Relaxed structures from a DFT study of a vacancy of W in free-standing monolayer WSe2 (2H) under 2% biaxial tension

They can include metastable forms and reference structures, such as a clean host or a free molecule. Learned potentials proposed many of the starting structures, and made any amorphous part.

A slab (Se72W35, charge -2), relaxed in HSE06:
107
Lattice="20.1177 0 0 -10.0589 17.4225 0 0 0 19" pbc="T T F"
Se 1.68 4.947 7.839
Se -4.934 16.404 7.838
Se 3.249 1.877 7.931
Se 6.68 1.928 7.865
Se 10.051 1.934 7.866
Se 13.407 1.931 7.865
Se 16.787 1.926 7.878
Se 0.005 2.099 7.867
Se 5.01 4.821 7.865
Se 8.37 4.832 7.868
Se 11.729 4.836 7.865
Se 15.086 4.834 7.869
Se -1.689 4.901 7.87
Se 6.7 7.737 7.866
Se 10.053 7.738 7.865
Se 13.407 7.74 7.865
Se -3.358 7.762 7.856
Se -0.004 7.785 7.856
Se 3.356 7.772 7.861
Se -5.015 10.633 7.855
Se 5.019 10.645 7.857
Se 8.376 10.644 7.864
Se 11.73 10.647 7.868
Se -1.668 10.651 7.859
Se 1.677 10.658 7.858
Se -6.657 13.508 7.866
Se -3.318 13.526 7.855
Se 0.01 13.546 7.858
Se 3.343 13.545 7.859
Se 6.677 13.524 7.864
Se 10.06 13.573 7.874
Se -8.232 16.372 7.856
Se -1.65 16.443 7.861
Se 1.671 16.446 7.858
Se 4.993 16.442 7.866
Se 8.342 16.431 7.906
W 4.997 2.885 9.5
W 8.366 2.893 9.501
W 11.73 2.901 9.502
W 15.087 2.89 9.503
W -1.704 2.973 9.504
W 1.57 3.061 9.5
W -3.368 5.848 9.501
W 3.36 5.847 9.501
W 6.689 5.798 9.501
W 10.051 5.803 9.501
W 13.406 5.805 9.501
W 0.007 5.875 9.501
W -5.028 8.712 9.501
W -1.681 8.729 9.501
W 1.674 8.736 9.501
W 5.028 8.722 9.501
W 8.378 8.707 9.501
W 11.73 8.707 9.501
W -6.678 11.582 9.5
W -3.339 11.602 9.5
W 0.005 11.618 9.501
W 3.347 11.615 9.501
W 6.685 11.59 9.501
W 10.047 11.621 9.501
W -8.335 14.46 9.497
W -4.967 14.492 9.499
W -1.656 14.504 9.501
W 1.674 14.513 9.502
W 5.001 14.502 9.503
W 8.331 14.524 9.503
W -6.623 17.253 9.499
W -3.315 17.408 9.5
W 0.009 17.415 9.501
W 3.321 17.417 9.503
W 6.685 17.374 9.506
Se 3.248 1.876 11.069
Se 6.68 1.928 11.136
Se 10.051 1.934 11.137
Se 13.406 1.932 11.14
Se 16.785 1.927 11.13
Se 0.004 2.105 11.142
Se 5.01 4.821 11.136
Se 8.37 4.832 11.134
Se 11.729 4.837 11.138
Se 15.085 4.835 11.134
Se -1.689 4.904 11.135
Se 6.7 7.737 11.136
Se 10.053 7.739 11.137
Se 13.407 7.741 11.136
Se -3.358 7.763 11.146
Se -0.004 7.786 11.146
Se 3.356 7.772 11.14
Se -5.016 10.634 11.145
Se 5.019 10.645 11.145
Se 8.377 10.644 11.138
Se 11.73 10.647 11.133
Se -1.669 10.652 11.142
Se 1.677 10.658 11.144
Se -6.658 13.51 11.132
Se -3.319 13.526 11.145
Se 0.009 13.545 11.144
Se 3.342 13.544 11.145
Se 6.676 13.523 11.14
Se 10.064 13.573 11.126
Se -8.24 16.379 11.129
Se -1.651 16.443 11.14
Se 1.669 16.446 11.146
Se 4.99 16.442 11.142
Se 8.335 16.426 11.11
Se 1.68 4.947 11.162
Se -4.935 16.404 11.161

A slab (Se72W35, charge -2, net moment 4 μB), relaxed in HSE06:
107
Lattice="20.1177 0 0 -10.0589 17.4225 0 0 0 19" pbc="T T F"
Se 1.687 4.914 7.849
Se -6.656 13.525 7.831
Se 6.646 13.503 7.848
Se -4.982 16.424 7.831
Se 3.319 1.933 7.891
Se 6.704 1.93 7.867
Se 10.065 1.934 7.863
Se 13.428 1.927 7.866
Se 16.82 1.904 7.891
Se 0.025 2.044 7.873
Se 5.03 4.84 7.864
Se 8.386 4.836 7.865
Se 11.744 4.834 7.864
Se 15.103 4.829 7.866
Se -1.673 4.895 7.855
Se 6.708 7.741 7.863
Se 10.064 7.741 7.865
Se 13.417 7.738 7.863
Se -3.352 7.759 7.858
Se 0 7.774 7.857
Se 3.355 7.764 7.857
Se -5.02 10.64 7.859
Se 5.012 10.634 7.857
Se 8.382 10.646 7.863
Se -1.674 10.652 7.857
Se 1.668 10.651 7.857
Se 11.739 10.651 7.867
Se -3.336 13.541 7.863
Se -0.004 13.546 7.857
Se 3.326 13.535 7.857
Se 10.044 13.581 7.891
Se -1.666 16.449 7.859
Se 1.663 16.445 7.858
Se 4.982 16.423 7.855
Se 8.302 16.379 7.874
Se -8.418 16.475 8.016
W 5.027 2.905 9.5
W 8.387 2.898 9.5
W 11.745 2.897 9.5
W 15.112 2.89 9.5
W -1.642 2.984 9.501
W 1.659 3.017 9.5
W -3.353 5.838 9.5
W 3.365 5.846 9.5
W 6.708 5.807 9.499
W 10.065 5.803 9.5
W 13.422 5.802 9.5
W 0.007 5.857 9.5
W -5.025 8.713 9.5
W -1.677 8.728 9.5
W 1.676 8.729 9.5
W 5.027 8.712 9.499
W 8.384 8.709 9.499
W 11.742 8.71 9.5
W -6.684 11.609 9.5
W -3.344 11.607 9.5
W -0.004 11.616 9.5
W 3.337 11.606 9.5
W 6.678 11.585 9.5
W 10.056 11.615 9.5
W -8.285 14.44 9.5
W -5.008 14.506 9.5
W -1.666 14.514 9.5
W 1.661 14.51 9.5
W 4.99 14.487 9.5
W 8.275 14.476 9.5
W -6.589 17.377 9.5
W -3.337 17.405 9.5
W 0 17.417 9.5
W 3.325 17.406 9.5
W 6.652 17.352 9.5
Se -8.417 16.474 10.985
Se 3.319 1.933 11.109
Se 6.704 1.93 11.133
Se 10.065 1.934 11.136
Se 13.427 1.927 11.134
Se 16.82 1.904 11.11
Se 0.025 2.044 11.128
Se 5.03 4.841 11.136
Se 8.386 4.836 11.135
Se 11.744 4.834 11.135
Se 15.103 4.83 11.134
Se -1.673 4.896 11.145
Se 6.709 7.741 11.136
Se 10.064 7.741 11.134
Se 13.416 7.738 11.136
Se -3.352 7.759 11.142
Se 0 7.774 11.143
Se 3.355 7.764 11.142
Se -5.02 10.64 11.14
Se 5.012 10.634 11.142
Se 8.382 10.645 11.136
Se -1.674 10.652 11.143
Se 1.668 10.651 11.142
Se 11.739 10.651 11.133
Se -3.336 13.541 11.137
Se -0.004 13.546 11.143
Se 3.326 13.535 11.143
Se 10.044 13.581 11.11
Se -1.666 16.449 11.14
Se 1.663 16.445 11.142
Se 4.982 16.422 11.145
Se 8.301 16.378 11.127
Se 1.687 4.915 11.152
Se -6.656 13.525 11.169
Se 6.645 13.503 11.151
Se -4.982 16.423 11.169

A slab (Se72W35, charge -2), relaxed in HSE06:
107
Lattice="20.1177 0 0 -10.0589 17.4225 0 0 0 19" pbc="T T F"
Se 1.682 4.934 7.847
Se -4.948 16.414 7.844
Se 3.276 1.891 7.914
Se 6.688 1.931 7.864
Se 10.056 1.935 7.862
Se 13.419 1.935 7.865
Se 16.807 1.906 7.896
Se -0.002 2.079 7.885
Se 5.016 4.827 7.864
Se 8.376 4.834 7.865
Se 11.735 4.836 7.864
Se 15.093 4.836 7.864
Se -1.687 4.922 7.856
Se 6.704 7.737 7.863
Se 10.057 7.739 7.862
Se 13.411 7.74 7.864
Se -3.355 7.768 7.856
Se -0.001 7.785 7.855
Se 3.356 7.768 7.858
Se -5.011 10.634 7.854
Se 5.017 10.638 7.854
Se 8.383 10.647 7.863
Se 11.736 10.647 7.862
Se -1.667 10.654 7.856
Se 1.675 10.655 7.856
Se -6.645 13.502 7.853
Se -3.32 13.531 7.853
Se 0.006 13.546 7.855
Se 3.332 13.537 7.855
Se 6.656 13.51 7.855
Se 10.056 13.588 7.882
Se -8.25 16.374 7.86
Se -1.654 16.445 7.857
Se 1.663 16.447 7.855
Se 4.969 16.428 7.854
Se 8.274 16.389 7.866
W 5.007 2.891 9.5
W 8.374 2.895 9.499
W 11.734 2.9 9.499
W 15.1 2.899 9.501
W -1.657 3.014 9.505
W 1.604 3.038 9.503
W 3.364 5.848 9.5
W 6.695 5.8 9.499
W 10.056 5.804 9.499
W 13.413 5.803 9.5
W -3.369 5.853 9.501
W 0.002 5.877 9.502
W -5.025 8.716 9.499
W -1.676 8.734 9.5
W 1.676 8.735 9.5
W 5.028 8.717 9.499
W 8.381 8.707 9.499
W 11.733 8.71 9.498
W -6.676 11.58 9.498
W -3.337 11.606 9.499
W 0.005 11.619 9.499
W 3.344 11.609 9.499
W 6.682 11.586 9.498
W 10.06 11.623 9.497
W -8.294 14.478 9.493
W -4.974 14.49 9.497
W -1.658 14.507 9.499
W 1.667 14.512 9.499
W 4.989 14.495 9.498
W 8.299 14.497 9.495
W -6.631 17.293 9.498
W 6.647 17.343 9.5
W -3.315 17.411 9.499
W 0.004 17.418 9.499
W 3.318 17.413 9.499
Se 3.278 1.888 11.087
Se 6.689 1.93 11.135
Se 10.055 1.935 11.136
Se 13.417 1.934 11.134
Se 16.804 1.904 11.108
Se -0.002 2.096 11.138
Se 5.017 4.827 11.136
Se 8.376 4.833 11.133
Se 11.734 4.836 11.135
Se 15.092 4.837 11.137
Se -1.689 4.926 11.149
Se 6.705 7.738 11.135
Se 10.057 7.74 11.135
Se 13.41 7.741 11.134
Se -3.356 7.77 11.144
Se -0.001 7.787 11.146
Se 3.357 7.769 11.141
Se -5.012 10.636 11.143
Se 5.017 10.638 11.144
Se 8.384 10.648 11.133
Se 11.735 10.649 11.133
Se -1.668 10.655 11.142
Se 1.675 10.656 11.143
Se -6.648 13.504 11.139
Se -3.321 13.532 11.143
Se 0.005 13.546 11.143
Se 3.332 13.537 11.143
Se 6.659 13.512 11.14
Se 10.056 13.591 11.107
Se -8.259 16.38 11.122
Se -1.655 16.445 11.14
Se 1.662 16.446 11.143
Se 4.968 16.427 11.144
Se 8.278 16.393 11.124
Se 1.683 4.937 11.156
Se -4.949 16.413 11.152

A slab (Se72W35), relaxed in HSE06:
107
Lattice="20.1177 0 0 -10.0589 17.4225 0 0 0 19" pbc="T T F"
Se -1.697 4.942 7.849
Se -6.653 13.523 7.848
Se 6.627 13.482 7.845
Se -4.928 16.42 7.848
Se 4.984 16.425 7.848
Se 3.297 1.923 7.899
Se 6.701 1.933 7.868
Se 10.056 1.94 7.86
Se 13.417 1.942 7.855
Se 16.8 1.896 7.896
Se -0.058 2.055 7.888
Se 5.03 4.832 7.857
Se 8.382 4.838 7.863
Se 11.736 4.841 7.862
Se 15.093 4.838 7.868
Se 1.674 4.894 7.852
Se 6.71 7.742 7.86
Se 10.057 7.743 7.862
Se 13.41 7.74 7.86
Se -3.357 7.758 7.862
Se -0.001 7.775 7.856
Se 3.358 7.763 7.853
Se -5.013 10.631 7.852
Se -1.67 10.647 7.855
Se 5.018 10.634 7.86
Se 11.729 10.648 7.854
Se 1.672 10.651 7.855
Se 8.382 10.652 7.865
Se -3.322 13.534 7.855
Se -0.001 13.545 7.855
Se 3.325 13.533 7.854
Se 10.078 13.603 7.892
Se 8.299 16.345 7.875
Se -8.24 16.435 7.875
Se 1.656 16.449 7.852
Se -1.66 16.45 7.862
W 10.059 0.002 9.5
W 5.019 2.897 9.502
W 8.38 2.902 9.502
W 11.736 2.902 9.498
W 15.097 2.899 9.5
W -1.644 3.018 9.458
W 1.639 3.016 9.55
W -3.367 5.837 9.513
W 3.367 5.837 9.49
W 6.703 5.806 9.498
W 10.058 5.808 9.5
W 13.414 5.807 9.502
W 0 5.858 9.502
W -1.677 8.726 9.502
W 1.678 8.726 9.498
W 5.031 8.71 9.5
W 8.382 8.714 9.501
W 11.736 8.713 9.497
W 15.087 8.71 9.5
W -6.686 11.587 9.487
W -3.339 11.605 9.498
W 0.001 11.615 9.5
W 3.341 11.606 9.501
W 6.688 11.588 9.51
W 10.059 11.626 9.498
W -8.263 14.49 9.542
W -4.984 14.492 9.5
W -1.661 14.512 9.502
W 1.663 14.512 9.497
W 4.986 14.493 9.498
W 8.267 14.495 9.45
W -6.623 17.332 9.456
W 6.625 17.337 9.545
W -3.319 17.419 9.513
W 3.321 17.42 9.487
Se 3.316 1.892 11.106
Se 6.701 1.941 11.145
Se 10.061 1.939 11.14
Se 13.415 1.932 11.133
Se 16.816 1.925 11.106
Se 0.052 2.067 11.13
Se 5.025 4.837 11.134
Se 8.381 4.841 11.138
Se 11.734 4.838 11.137
Se 15.085 4.833 11.145
Se 6.708 7.74 11.139
Se 10.06 7.744 11.137
Se 13.407 7.743 11.139
Se -3.358 7.765 11.148
Se 0.002 7.777 11.146
Se 3.358 7.76 11.139
Se -5.018 10.635 11.138
Se 1.672 10.649 11.144
Se 5.015 10.633 11.147
Se 8.389 10.649 11.143
Se -1.671 10.651 11.144
Se 11.735 10.653 11.131
Se -3.324 13.532 11.145
Se 0.003 13.545 11.144
Se 3.325 13.535 11.144
Se 6.658 13.526 11.148
Se 10.042 13.604 11.101
Se -8.299 16.342 11.119
Se -1.654 16.448 11.148
Se 8.251 16.445 11.114
Se 1.661 16.45 11.138
Se -1.674 4.895 11.153
Se 1.697 4.943 11.155
Se -6.626 13.48 11.152
Se -4.98 16.423 11.152
Se 4.93 16.42 11.151

A slab (Se72W35, charge +2, net moment 2 μB), relaxed in rev-vdW-DF2:
107
Lattice="20.2228 0 0 -10.1114 17.5135 0 0 0 19" pbc="T T F"
Se 6.744 1.951 7.838
Se 10.112 1.952 7.833
Se 13.479 1.951 7.839
Se -1.693 4.928 7.82
Se 1.693 4.927 7.819
Se 5.062 4.865 7.838
Se 8.428 4.866 7.84
Se 11.795 4.866 7.841
Se 15.161 4.866 7.84
Se -3.377 7.796 7.839
Se 0 7.804 7.839
Se 3.377 7.796 7.837
Se 6.746 7.781 7.833
Se 10.112 7.782 7.841
Se 13.477 7.781 7.835
Se -5.049 10.691 7.839
Se -1.682 10.705 7.836
Se 1.682 10.705 7.835
Se 5.049 10.692 7.837
Se 8.429 10.697 7.839
Se 11.794 10.697 7.84
Se -6.69 13.583 7.82
Se -3.353 13.611 7.839
Se 0 13.618 7.835
Se 3.353 13.612 7.838
Se 6.691 13.584 7.82
Se -4.999 16.516 7.819
Se -1.671 16.54 7.837
Se 1.673 16.54 7.837
Se 4.999 16.517 7.82
Se 3.349 1.933 7.857
Se 16.873 1.934 7.857
Se -0.002 1.996 7.93
Se 10.111 13.645 7.856
Se -8.383 16.512 7.927
Se 8.38 16.513 7.925
W 6.76 0.005 9.498
W 10.112 0.01 9.499
W 13.463 0.004 9.499
W 5.052 2.917 9.498
W 8.43 2.918 9.498
W 11.793 2.918 9.5
W 15.172 2.917 9.5
W -1.691 3.024 9.499
W 1.691 3.023 9.5
W 6.742 5.842 9.498
W 10.112 5.838 9.499
W 13.481 5.842 9.501
W 0 5.86 9.5
W 3.384 5.852 9.499
W 16.839 5.852 9.501
W -1.689 8.767 9.501
W 1.689 8.767 9.499
W 5.065 8.752 9.499
W 8.424 8.754 9.499
W 11.8 8.754 9.501
W 15.158 8.752 9.501
W -3.363 11.667 9.5
W 0 11.676 9.5
W 3.364 11.667 9.499
W 6.735 11.657 9.499
W 10.112 11.681 9.5
W 13.488 11.657 9.501
W -8.339 14.538 9.499
W 8.339 14.539 9.5
W -5.036 14.584 9.5
W -1.674 14.593 9.499
W 1.675 14.593 9.5
W 5.036 14.583 9.5
W -6.648 17.466 9.501
W 6.649 17.467 9.501
Se 3.351 1.935 11.143
Se 16.874 1.934 11.143
Se 0.002 2 11.074
Se 10.112 13.646 11.143
Se -8.379 16.516 11.073
Se 8.382 16.516 11.073
Se 6.745 1.951 11.159
Se 10.111 1.952 11.165
Se 13.478 1.951 11.16
Se -1.692 4.927 11.181
Se 1.694 4.928 11.18
Se 5.062 4.866 11.159
Se 8.428 4.866 11.158
Se 11.795 4.866 11.159
Se 15.161 4.866 11.161
Se -3.376 7.796 11.163
Se 0.001 7.804 11.161
Se 3.377 7.795 11.161
Se 6.746 7.781 11.165
Se 10.111 7.782 11.159
Se 13.477 7.781 11.167
Se -5.048 10.692 11.163
Se -1.682 10.705 11.165
Se 1.682 10.705 11.164
Se 5.049 10.691 11.161
Se 8.429 10.697 11.16
Se 11.794 10.697 11.161
Se -6.691 13.585 11.18
Se -3.353 13.612 11.161
Se 0 13.618 11.164
Se 3.353 13.611 11.161
Se 6.691 13.583 11.18
Se -4.996 16.516 11.179
Se -1.672 16.541 11.16
Se 1.672 16.54 11.161
Se 4.998 16.516 11.18

A slab (Se72W35, charge +1, net moment 1 μB), relaxed in rev-vdW-DF2:
107
Lattice="20.2228 0 0 -10.1114 17.5135 0 0 0 19" pbc="T T F"
Se 10.111 1.952 7.837
Se 13.488 1.953 7.833
Se 8.428 4.863 7.845
Se 11.801 4.865 7.842
Se 15.175 4.864 7.85
Se -3.371 7.792 7.849
Se -0.001 7.799 7.85
Se 3.372 7.793 7.844
Se 6.743 7.776 7.839
Se 10.114 7.777 7.838
Se 13.485 7.776 7.839
Se -5.044 10.688 7.836
Se -1.684 10.701 7.84
Se 1.676 10.701 7.838
Se 5.039 10.683 7.833
Se 8.421 10.689 7.826
Se 11.799 10.692 7.828
Se 6.661 13.545 7.795
Se -6.685 13.588 7.81
Se -3.354 13.613 7.839
Se -0.007 13.616 7.834
Se 3.341 13.604 7.823
Se 10.124 13.633 7.811
Se 8.323 16.424 7.788
Se -5.005 16.525 7.831
Se -1.679 16.541 7.84
Se 1.666 16.536 7.828
Se 5.013 16.519 7.814
Se 3.328 1.941 7.908
Se 16.887 1.927 7.863
Se 6.734 1.952 7.856
Se -1.689 4.927 7.856
Se 1.687 4.899 7.863
Se 5.058 4.859 7.852
Se -8.373 16.539 7.918
Se -0.017 1.96 7.975
W 8.333 14.56 9.404
W 6.76 0.001 9.509
W 10.111 0.005 9.496
W 13.456 0 9.482
W 5.05 2.921 9.525
W 8.432 2.917 9.505
W 11.8 2.916 9.496
W 15.18 2.911 9.501
W -1.665 2.994 9.502
W 6.744 5.839 9.505
W 10.115 5.836 9.5
W 13.486 5.836 9.504
W -3.383 5.859 9.519
W 0.005 5.874 9.525
W 3.39 5.862 9.51
W -1.687 8.768 9.509
W 1.686 8.768 9.506
W 5.06 8.754 9.5
W 8.427 8.754 9.494
W 11.801 8.753 9.495
W 15.162 8.754 9.504
W 6.728 11.646 9.49
W -6.732 11.659 9.489
W -3.366 11.669 9.5
W -0.004 11.677 9.5
W 3.36 11.669 9.494
W 10.106 11.68 9.473
W -8.345 14.547 9.476
W -5.037 14.584 9.498
W -1.677 14.594 9.5
W 1.674 14.59 9.491
W 5.025 14.571 9.476
W -6.657 17.467 9.517
W 6.685 17.458 9.504
W 1.671 3.018 9.59
Se 8.399 16.549 11.03
Se 16.883 1.927 11.143
Se 8.433 10.704 11.148
Se 11.787 10.707 11.142
Se 6.713 13.604 11.135
Se 10.095 13.664 11.087
Se -8.406 16.505 11.066
Se 4.996 16.512 11.146
Se 3.367 1.929 11.184
Se 6.752 1.949 11.17
Se 10.119 1.947 11.161
Se 13.485 1.939 11.152
Se 0.05 2.092 11.212
Se -1.688 4.913 11.188
Se 5.066 4.875 11.173
Se 8.433 4.866 11.161
Se 11.798 4.861 11.158
Se 15.164 4.857 11.168
Se 1.712 4.969 11.206
Se -3.377 7.802 11.173
Se 0 7.817 11.177
Se 3.379 7.807 11.168
Se 6.749 7.786 11.161
Se 10.114 7.784 11.155
Se 13.476 7.781 11.163
Se -5.054 10.697 11.159
Se -1.685 10.711 11.166
Se 1.682 10.711 11.163
Se 5.048 10.696 11.157
Se -6.704 13.588 11.164
Se -3.356 13.612 11.16
Se 0.001 13.621 11.16
Se 3.355 13.614 11.151
Se -5 16.509 11.186
Se -1.668 16.538 11.163
Se 1.676 16.536 11.152

A slab (Se72W35), relaxed in r2SCAN+rVV10:
107
Lattice="20.191 0 0 -10.0955 17.4859 0 0 0 19" pbc="T T F"
Se -1.702 4.95 7.846
Se -5.033 10.673 7.849
Se 6.662 13.537 7.846
Se -6.688 13.578 7.848
Se -4.96 16.487 7.85
Se 1.663 16.508 7.849
Se 5.007 16.488 7.847
Se 3.315 1.933 7.89
Se 6.726 1.941 7.865
Se 10.094 1.946 7.857
Se 13.466 1.947 7.851
Se 16.863 1.904 7.886
Se -0.048 2.06 7.871
Se 5.049 4.85 7.854
Se 1.683 4.907 7.851
Se 8.413 4.855 7.859
Se 11.779 4.858 7.859
Se 15.147 4.854 7.861
Se -3.369 7.787 7.857
Se -0.001 7.801 7.852
Se 3.37 7.79 7.851
Se 6.734 7.77 7.857
Se 10.094 7.771 7.859
Se 13.459 7.768 7.856
Se -1.677 10.688 7.853
Se 1.678 10.69 7.853
Se 5.037 10.675 7.858
Se 8.413 10.69 7.862
Se 11.772 10.686 7.851
Se -3.34 13.587 7.853
Se -0.002 13.595 7.854
Se 3.34 13.584 7.852
Se 10.112 13.647 7.886
Se 8.352 16.417 7.88
Se -8.292 16.505 7.876
Se -1.669 16.51 7.859
W 6.761 -0.001 9.513
W 10.095 0.001 9.501
W 13.429 -0.002 9.488
W 5.037 2.908 9.503
W 8.411 2.912 9.503
W 11.78 2.912 9.498
W 15.155 2.907 9.498
W -1.646 3.013 9.455
W 1.648 3.013 9.544
W 6.728 5.828 9.499
W 10.096 5.828 9.5
W 13.463 5.827 9.501
W -3.38 5.857 9.509
W 0 5.874 9.5
W 3.38 5.857 9.492
W 5.05 8.742 9.5
W 8.413 8.744 9.501
W 11.779 8.744 9.498
W 15.141 8.742 9.5
W -1.684 8.757 9.502
W 1.684 8.757 9.499
W -6.714 11.631 9.488
W -3.355 11.65 9.499
W 3.354 11.649 9.502
W 6.714 11.63 9.511
W 0 11.657 9.501
W 10.096 11.668 9.498
W -5.01 14.55 9.5
W 5.009 14.549 9.498
W -8.312 14.553 9.543
W -1.67 14.566 9.503
W 1.67 14.565 9.499
W 8.312 14.55 9.456
W -6.665 17.407 9.459
W 6.665 17.405 9.543
Se 3.33 1.906 11.115
Se 10.098 1.946 11.144
Se 13.466 1.94 11.136
Se 16.877 1.932 11.11
Se 0.049 2.053 11.124
Se 15.142 4.849 11.146
Se -1.682 4.907 11.15
Se 5.044 4.855 11.139
Se 8.412 4.858 11.142
Se 11.778 4.855 11.141
Se -3.37 7.791 11.15
Se 0.001 7.8 11.148
Se 3.369 7.787 11.144
Se 6.733 7.768 11.143
Se 10.097 7.771 11.141
Se 13.457 7.77 11.143
Se -5.038 10.675 11.142
Se -1.679 10.69 11.148
Se 1.678 10.687 11.148
Se 8.42 10.687 11.147
Se 11.778 10.69 11.136
Se -3.342 13.585 11.148
Se 0.002 13.595 11.148
Se 3.341 13.587 11.147
Se 10.078 13.646 11.111
Se -8.353 16.415 11.122
Se 1.669 16.51 11.142
Se 8.286 16.498 11.129
Se 6.726 1.948 11.15
Se 1.702 4.95 11.154
Se 5.034 10.672 11.151
Se -6.662 13.538 11.151
Se 6.687 13.576 11.15
Se -5.007 16.488 11.153
Se -1.663 16.509 11.152
Se 4.959 16.485 11.151

A slab (Se72W35), relaxed in rev-vdW-DF2:
107
Lattice="20.2228 0 0 -10.1114 17.5135 0 0 0 19" pbc="T T F"
Se 6.739 1.943 7.848
Se 10.11 1.949 7.841
Se 13.485 1.951 7.837
Se 1.683 4.907 7.835
Se 5.059 4.86 7.836
Se 8.427 4.863 7.843
Se 11.798 4.866 7.843
Se 15.171 4.864 7.848
Se -1.705 4.952 7.832
Se -3.373 7.798 7.842
Se -0.001 7.81 7.836
Se 3.375 7.803 7.833
Se 6.745 7.784 7.841
Se 10.11 7.784 7.843
Se 13.48 7.78 7.841
Se -5.041 10.69 7.833
Se -1.68 10.704 7.838
Se 1.682 10.707 7.838
Se 5.045 10.693 7.842
Se 8.425 10.706 7.848
Se 11.791 10.702 7.836
Se -6.705 13.604 7.835
Se -3.348 13.61 7.837
Se -0.002 13.617 7.838
Se 3.349 13.608 7.837
Se 6.676 13.562 7.833
Se -4.971 16.514 7.832
Se -1.672 16.536 7.842
Se 1.667 16.535 7.834
Se 5.022 16.518 7.837
Se 3.329 1.942 7.866
Se 16.878 1.91 7.868
Se -0.053 2.036 7.869
Se 10.129 13.66 7.868
Se -8.323 16.544 7.87
Se 8.381 16.451 7.876
W 6.772 -0.001 9.512
W 10.111 0.001 9.5
W 13.451 -0.001 9.489
W 5.047 2.914 9.499
W 8.425 2.918 9.502
W 11.798 2.918 9.498
W 15.176 2.914 9.5
W -1.658 3.006 9.454
W 1.66 3.006 9.544
W 6.74 5.838 9.498
W 10.112 5.838 9.5
W 13.484 5.837 9.502
W -3.385 5.865 9.511
W 0 5.879 9.499
W 3.385 5.866 9.488
W -5.056 8.756 9.5
W -1.686 8.769 9.501
W 1.686 8.769 9.498
W 5.057 8.756 9.5
W 8.426 8.758 9.502
W 11.797 8.758 9.498
W -6.725 11.65 9.488
W 6.725 11.649 9.512
W -3.361 11.669 9.498
W 0 11.676 9.5
W 3.361 11.669 9.502
W 10.112 11.685 9.5
W -8.339 14.573 9.545
W -5.021 14.575 9.5
W -1.675 14.589 9.502
W 1.674 14.589 9.498
W 5.021 14.574 9.501
W 8.338 14.573 9.456
W -6.68 17.448 9.453
W 6.68 17.447 9.547
Se 3.345 1.912 11.131
Se 16.896 1.942 11.132
Se 0.054 2.033 11.126
Se 10.094 13.659 11.133
Se -8.381 16.451 11.125
Se 8.321 16.541 11.132
Se 10.114 1.949 11.159
Se 13.485 1.943 11.152
Se 6.738 1.951 11.163
Se -1.682 4.906 11.163
Se 5.052 4.864 11.151
Se 8.426 4.866 11.157
Se 11.796 4.863 11.157
Se 15.165 4.86 11.163
Se 1.705 4.951 11.167
Se -3.374 7.803 11.166
Se 0.001 7.809 11.163
Se 3.373 7.798 11.158
Se 6.743 7.78 11.159
Se 10.113 7.784 11.157
Se 13.479 7.784 11.158
Se -5.045 10.693 11.158
Se -1.682 10.707 11.162
Se 1.68 10.704 11.162
Se 5.041 10.689 11.167
Se 8.432 10.702 11.164
Se 11.798 10.706 11.152
Se -6.676 13.562 11.167
Se -3.349 13.608 11.163
Se 0.001 13.617 11.162
Se 3.348 13.61 11.163
Se 6.704 13.603 11.165
Se -5.023 16.518 11.164
Se -1.667 16.535 11.167
Se 1.672 16.536 11.158
Se 4.971 16.514 11.168

A slab (Se72W35, charge -1, net moment 1 μB), relaxed in rev-vdW-DF2:
107
Lattice="20.2228 0 0 -10.1114 17.5135 0 0 0 19" pbc="T T F"
Se 8.289 16.439 7.742
Se 10.103 1.946 7.843
Se 13.48 1.945 7.821
Se 16.889 1.924 7.825
Se 1.691 4.909 7.846
Se 8.422 4.859 7.848
Se 11.795 4.865 7.839
Se 15.171 4.868 7.833
Se -1.698 4.965 7.819
Se -3.375 7.808 7.837
Se 0.001 7.815 7.836
Se 3.374 7.8 7.836
Se 6.742 7.778 7.843
Se 10.111 7.782 7.843
Se 13.481 7.785 7.841
Se -5.044 10.699 7.839
Se -1.684 10.709 7.839
Se 1.679 10.706 7.835
Se 5.043 10.691 7.831
Se 8.429 10.703 7.842
Se 11.799 10.705 7.845
Se -3.359 13.614 7.849
Se -0.008 13.616 7.837
Se 3.343 13.603 7.822
Se 6.695 13.571 7.818
Se -1.681 16.533 7.848
Se 1.66 16.531 7.827
Se 4.984 16.508 7.797
Se 3.31 1.912 7.925
Se 6.725 1.94 7.861
Se -0.029 2.067 7.855
Se 5.052 4.846 7.854
Se -6.714 13.61 7.869
Se 10.136 13.649 7.857
Se -5.011 16.521 7.867
Se -8.415 16.562 7.98
W -1.653 3.018 9.434
W 8.376 14.58 9.446
W 6.697 17.418 9.445
W 5.044 2.907 9.526
W 8.422 2.914 9.507
W 11.801 2.914 9.49
W 15.179 2.907 9.471
W 6.737 5.835 9.504
W 10.112 5.836 9.499
W 13.486 5.835 9.493
W -3.384 5.871 9.497
W 0 5.886 9.498
W 3.384 5.871 9.5
W -5.055 8.761 9.5
W -1.686 8.772 9.499
W 1.687 8.772 9.498
W 5.055 8.761 9.497
W 8.427 8.756 9.498
W 11.796 8.756 9.499
W -6.72 11.648 9.504
W 6.72 11.648 9.494
W -3.362 11.67 9.505
W 0 11.677 9.499
W 3.362 11.67 9.493
W 10.112 11.684 9.499
W -5.018 14.577 9.526
W -1.675 14.586 9.507
W 1.675 14.586 9.491
W 5.018 14.577 9.472
W -3.339 17.508 9.521
W 0 17.509 9.499
W 3.339 17.508 9.477
W 1.653 3.018 9.561
W -8.376 14.58 9.554
W -6.697 17.418 9.552
Se 8.413 16.561 11.02
Se 13.498 1.94 11.136
Se 16.914 1.913 11.072
Se 0.029 2.064 11.137
Se 15.172 4.846 11.143
Se 11.801 4.859 11.149
Se 3.359 13.614 11.148
Se 6.713 13.61 11.129
Se 10.087 13.648 11.143
Se 1.681 16.533 11.15
Se 5.011 16.521 11.131
Se 3.334 1.925 11.171
Se 6.743 1.945 11.176
Se 10.12 1.946 11.155
Se -1.69 4.909 11.15
Se 5.052 4.868 11.164
Se 8.427 4.865 11.158
Se 1.698 4.965 11.177
Se -3.374 7.8 11.161
Se -0.001 7.815 11.161
Se 3.375 7.808 11.16
Se 6.742 7.785 11.156
Se 10.112 7.782 11.155
Se 13.481 7.778 11.154
Se -5.043 10.691 11.167
Se -1.679 10.706 11.163
Se 1.684 10.709 11.158
Se 5.044 10.699 11.158
Se 8.424 10.705 11.153
Se 11.794 10.702 11.157
Se -6.694 13.571 11.18
Se -3.343 13.603 11.175
Se 0.008 13.616 11.161
Se -4.983 16.508 11.201
Se -1.659 16.531 11.17
Se -8.288 16.439 11.258
